Relaxed crystal structures

GaAlGe5O13 (P-1), relaxed in r2SCAN+rVV10:
{"group": "P-1", "cell": {"a": 5.29, "b": 6.825, "c": 10.858, "alpha": 83.37, "beta": 89.64, "gamma": 107.96}, "sites": [["Ge", "1a", 0, 0, 0], ["Ge", "1c", 0, 0.5, 0], ["Ge", "2i", 0.3944, 0.2383, 0.1487], ["Ge", "2i", 0.79, 0.4805, 0.301], ["Ge", "2i", 0.3959, 0.7408, 0.1523], ["Ge", "2i", 0.7884, 0.986, 0.2995], ["Al", "2i", 0.2043, 0.7124, 0.4498], ["Ga", "2i", 0.2204, 0.2194, 0.4412], ["O", "2i", 0.2107, 0.9545, 0.5326], ["O", "2i", 0.5697, 0.1858, 0.686], ["O", "2i", 0.964, 0.4251, 0.8356], ["O", "2i", 0.3581, 0.6651, 0.9908], ["O", "2i", 0.7558, 0.9033, 0.1404], ["O", "2i", 0.1468, 0.1344, 0.2842], ["O", "2i", 0.5728, 0.36, 0.4423], ["O", "2i", 0.1108, 0.2581, 0.6317], ["O", "2i", 0.4948, 0.4968, 0.7964], ["O", "2i", 0.8847, 0.7333, 0.9517], ["O", "2i", 0.2838, 0.9742, 0.0971], ["O", "2i", 0.6799, 0.2154, 0.2439], ["O", "2i", 0.0592, 0.4382, 0.4048]]}

Ga2Al2Ge9SiO26 (P-1), relaxed in r2SCAN+rVV10:
{"group": "P-1", "cell": {"a": 5.267, "b": 6.798, "c": 10.817, "alpha": 83.38, "beta": 89.69, "gamma": 108.08}, "sites": [["Si", "1a", 0, 0, 0], ["Ge", "1c", 0, 0.5, 0], ["Ge", "2i", 0.3889, 0.237, 0.1469], ["Ge", "2i", 0.7885, 0.4789, 0.3002], ["Ge", "2i", 0.3973, 0.7429, 0.1498], ["Ge", "2i", 0.7892, 0.986, 0.2968], ["Al", "2i", 0.2051, 0.7127, 0.4489], ["Ga", "2i", 0.2186, 0.2185, 0.4416], ["O", "2i", 0.2104, 0.954, 0.5332], ["O", "2i", 0.5694, 0.1846, 0.6885], ["O", "2i", 0.9624, 0.4294, 0.8358], ["O", "2i", 0.361, 0.6623, 0.9905], ["O", "2i", 0.7607, 0.9077, 0.135], ["O", "2i", 0.1468, 0.1349, 0.2833], ["O", "2i", 0.572, 0.3597, 0.4427], ["O", "2i", 0.1104, 0.2578, 0.6335], ["O", "2i", 0.4955, 0.4965, 0.7973], ["O", "2i", 0.8941, 0.7436, 0.9553], ["O", "2i", 0.2694, 0.9715, 0.0933], ["O", "2i", 0.6766, 0.2138, 0.2427], ["O", "2i", 0.0594, 0.4382, 0.4046]]}

GeO2 (Pbcn), relaxed in r2SCAN+rVV10:
{"group": "Pbcn", "cell": {"a": 4.299, "b": 5.315, "c": 4.763}, "sites": [["Ge", "4c", 0, 0.1581, 0.25], ["O", "8d", 0.2676, 0.3871, 0.4207]]}

Al4Ge9SiO26 (P1), relaxed in r2SCAN+rVV10:
{"group": "P1", "cell": {"a": 11.285, "b": 4.768, "c": 6.783, "alpha": 90.16, "beta": 91.62, "gamma": 77.66}, "sites": [["Ge", "1a", 0, 0, 0], ["Ge", "1a", -0.003, 0.0031, 0.4991], ["Si", "1a", 0.697, 0.1558, 0.4002], ["Ge", "1a", 0.3034, 0.8511, 0.0935], ["Ge", "1a", 0.3026, 0.846, 0.5934], ["Ge", "1a", 0.6979, 0.146, 0.9031], ["Ge", "1a", 0.3977, 0.3031, 0.7854], ["Ge", "1a", 0.6071, 0.6965, 0.7059], ["Ge", "1a", 0.6072, 0.6943, 0.2123], ["Ge", "1a", 0.399, 0.2981, 0.2865], ["Al", "1a", 0.1056, 0.4527, 0.1618], ["Al", "1a", 0.8913, 0.5628, 0.3394], ["Al", "1a", 0.8956, 0.5457, 0.8397], ["Al", "1a", 0.1059, 0.4424, 0.6598], ["O", "1a", -0.0007, 0.1986, 0.2494], ["O", "1a", -0.0004, 0.8036, 0.7491], ["O", "1a", 0.85, 0.2299, 0.9369], ["O", "1a", 0.1492, 0.0807, 0.5593], ["O", "1a", 0.1502, 0.7689, 0.0607], ["O", "1a", 0.8437, 0.9303, 0.4367], ["O", "1a", 0.5508, 0.3877, 0.3279], ["O", "1a", 0.4568, 0.9378, 0.172], ["O", "1a", 0.4564, 0.6036, 0.6693], ["O", "1a", 0.5467, 0.0553, 0.8269], ["O", "1a", 0.2467, 0.5484, 0.7069], ["O", "1a", 0.7554, 0.7909, 0.7917], ["O", "1a", 0.7536, 0.4372, 0.296], ["O", "1a", 0.2471, 0.2054, 0.2076], ["O", "1a", 0.9344, 0.695, 0.0912], ["O", "1a", 0.0627, 0.6325, 0.4088], ["O", "1a", 0.0648, 0.3065, 0.9088], ["O", "1a", 0.9345, 0.3738, 0.5904], ["O", "1a", 0.6216, 0.8753, 0.465], ["O", "1a", 0.3863, 0.4788, 0.0306], ["O", "1a", 0.3857, 0.1339, 0.5304], ["O", "1a", 0.6181, 0.5183, 0.965], ["O", "1a", 0.3115, 0.0187, 0.8488], ["O", "1a", 0.6888, 0.3206, 0.6375], ["O", "1a", 0.691, 0.9855, 0.1546], ["O", "1a", 0.3125, 0.6687, 0.3486]]}

Al4Ge9SiO26 (P-1), relaxed in r2SCAN+rVV10:
{"group": "P-1", "cell": {"a": 11.308, "b": 4.758, "c": 6.789, "alpha": 90.1, "beta": 91.82, "gamma": 77.68}, "sites": [["Si", "1a", 0, 0, 0], ["Ge", "1b", 0, 0, 0.5], ["Ge", "2i", 0.698, 0.1541, 0.4063], ["Ge", "2i", 0.2991, 0.8547, 0.0929], ["Ge", "2i", 0.3965, 0.3036, 0.787], ["Ge", "2i", 0.6046, 0.6992, 0.7136], ["Al", "2i", 0.1035, 0.4559, 0.1586], ["Al", "2i", 0.895, 0.5586, 0.3368], ["O", "2i", -0.0013, 0.1925, 0.2423], ["O", "2i", 0.8565, 0.218, 0.9409], ["O", "2i", 0.1495, 0.0817, 0.5591], ["O", "2i", 0.5451, 0.3964, 0.3281], ["O", "2i", 0.4538, 0.9418, 0.1715], ["O", "2i", 0.2454, 0.5491, 0.7087], ["O", "2i", 0.7555, 0.7905, 0.7937], ["O", "2i", 0.9385, 0.7075, 0.089], ["O", "2i", 0.0645, 0.6281, 0.4102], ["O", "2i", 0.6162, 0.8642, 0.4691], ["O", "2i", 0.3827, 0.4827, 0.031], ["O", "2i", 0.31, 0.0201, 0.8487], ["O", "2i", 0.6909, 0.3279, 0.6517]]}

Al2Ge5O13 (P2/m), relaxed in r2SCAN+rVV10:
{"group": "P2/m", "cell": {"a": 26.765, "b": 2.879, "c": 9.867, "beta": 98.2}, "sites": [["Ge", "1a", 0, 0, 0], ["Ge", "1g", 0.5, 0, 0.5], ["Ge", "2n", 0.0367, 0.5, 0.3134], ["Ge", "2m", 0.0736, 0, 0.6265], ["Ge", "2n", 0.1116, 0.5, 0.9402], ["Ge", "2m", 0.1476, 0, 0.2559], ["Ge", "2n", 0.1835, 0.5, 0.5688], ["Ge", "2m", 0.3538, 0, 0.2448], ["Ge", "2n", 0.3893, 0.5, 0.5578], ["Ge", "2m", 0.425, 0, 0.874], ["Ge", "2n", 0.4641, 0.5, 0.1869], ["Al", "2m", 0.2191, 0, 0.8683], ["Al", "2n", 0.3176, 0.5, 0.9457], ["Al", "2n", 0.2463, 0.5, 0.1721], ["Al", "2m", 0.2909, 0, 0.6421], ["O", "2m", 0.0678, 0, 0.9623], ["O", "2n", 0.0576, 0.5, 0.5053], ["O", "2n", 0.0152, 0.5, 0.1215], ["O", "2m", 0.1397, 0, 0.582], ["O", "2m", 0.0065, 0, 0.6672], ["O", "2n", 0.1337, 0.5, 0.1343], ["O", "2n", 0.0895, 0.5, 0.748], ["O", "2m", 0.2162, 0, 0.217], ["O", "2m", 0.0805, 0, 0.2932], ["O", "2n", 0.2058, 0.5, 0.7525], ["O", "2n", 0.1641, 0.5, 0.3763], ["O", "2m", 0.1555, 0, 0.9238], ["O", "2n", 0.2459, 0.5, 0.9911], ["O", "2m", 0.2293, 0, 0.5479], ["O", "2m", 0.4799, 0, 0.3083], ["O", "2n", 0.3977, 0.5, 0.2316], ["O", "2n", 0.5312, 0.5, 0.1477], ["O", "2m", 0.4034, 0, 0.6795], ["O", "2m", 0.4477, 0, 0.0657], ["O", "2n", 0.3209, 0.5, 0.5972], ["O", "2n", 0.4563, 0.5, 0.5189], ["O", "2m", 0.3311, 0, 0.0613], ["O", "2m", 0.3728, 0, 0.4375], ["O", "2n", 0.3812, 0.5, 0.8901], ["O", "2m", 0.2909, 0, 0.8229], ["O", "2n", 0.308, 0.5, 0.2657]]}

Al2Ge5O13 (P-1), relaxed in r2SCAN+rVV10:
{"group": "P-1", "cell": {"a": 5.261, "b": 6.815, "c": 21.618, "alpha": 83.42, "beta": 89.6, "gamma": 108.26}, "sites": [["Ge", "1a", 0, 0, 0], ["Ge", "1c", 0, 0.5, 0], ["Ge", "1b", 0, 0, 0.5], ["Ge", "1g", 0, 0.5, 0.5], ["Ge", "2i", 0.3933, 0.24, 0.0759], ["Ge", "2i", 0.3947, 0.7412, 0.0756], ["Ge", "2i", 0.7894, 0.4804, 0.1512], ["Ge", "2i", 0.7866, 0.9809, 0.1519], ["Ge", "2i", 0.1806, 0.7185, 0.2271], ["Ge", "2i", 0.1836, 0.2221, 0.2277], ["Ge", "2i", 0.5737, 0.9606, 0.3034], ["Ge", "2i", 0.5781, 0.4686, 0.3015], ["Al", "2i", 0.998, 0.1929, 0.3772], ["Al", "2i", 0.9937, 0.6975, 0.3741], ["Al", "2i", 0.5754, 0.7662, 0.4256], ["Al", "2i", 0.5856, 0.2682, 0.4296], ["O", "2i", 0.6426, 0.3273, 0.0062], ["O", "2i", 0.1188, 0.2676, 0.024], ["O", "2i", 0.275, 0.9733, 0.0518], ["O", "2i", 0.7517, 0.913, 0.0697], ["O", "2i", 0.0369, 0.5689, 0.0815], ["O", "2i", 0.5119, 0.5073, 0.1], ["O", "2i", 0.67, 0.2135, 0.1273], ["O", "2i", 0.1445, 0.1506, 0.1462], ["O", "2i", 0.4291, 0.8118, 0.157], ["O", "2i", 0.9039, 0.7476, 0.1759], ["O", "2i", 0.0702, 0.4547, 0.2012], ["O", "2i", 0.5451, 0.3855, 0.2218], ["O", "2i", 0.8227, 0.0565, 0.2345], ["O", "2i", 0.2938, 0.9856, 0.2531], ["O", "2i", 0.4704, 0.6972, 0.2738], ["O", "2i", 0.9387, 0.6176, 0.2966], ["O", "2i", 0.2184, 0.295, 0.3088], ["O", "2i", 0.6706, 0.2203, 0.3388], ["O", "2i", 0.8467, 0.9169, 0.3547], ["O", "2i", 0.3434, 0.8322, 0.3725], ["O", "2i", 0.5847, 0.526, 0.3856], ["O", "2i", 0.9884, 0.4317, 0.4164], ["O", "2i", 0.2318, 0.1398, 0.4333], ["O", "2i", 0.7258, 0.0442, 0.4498], ["O", "2i", 0.9123, 0.7411, 0.4608], ["O", "2i", 0.3592, 0.6501, 0.4931]]}
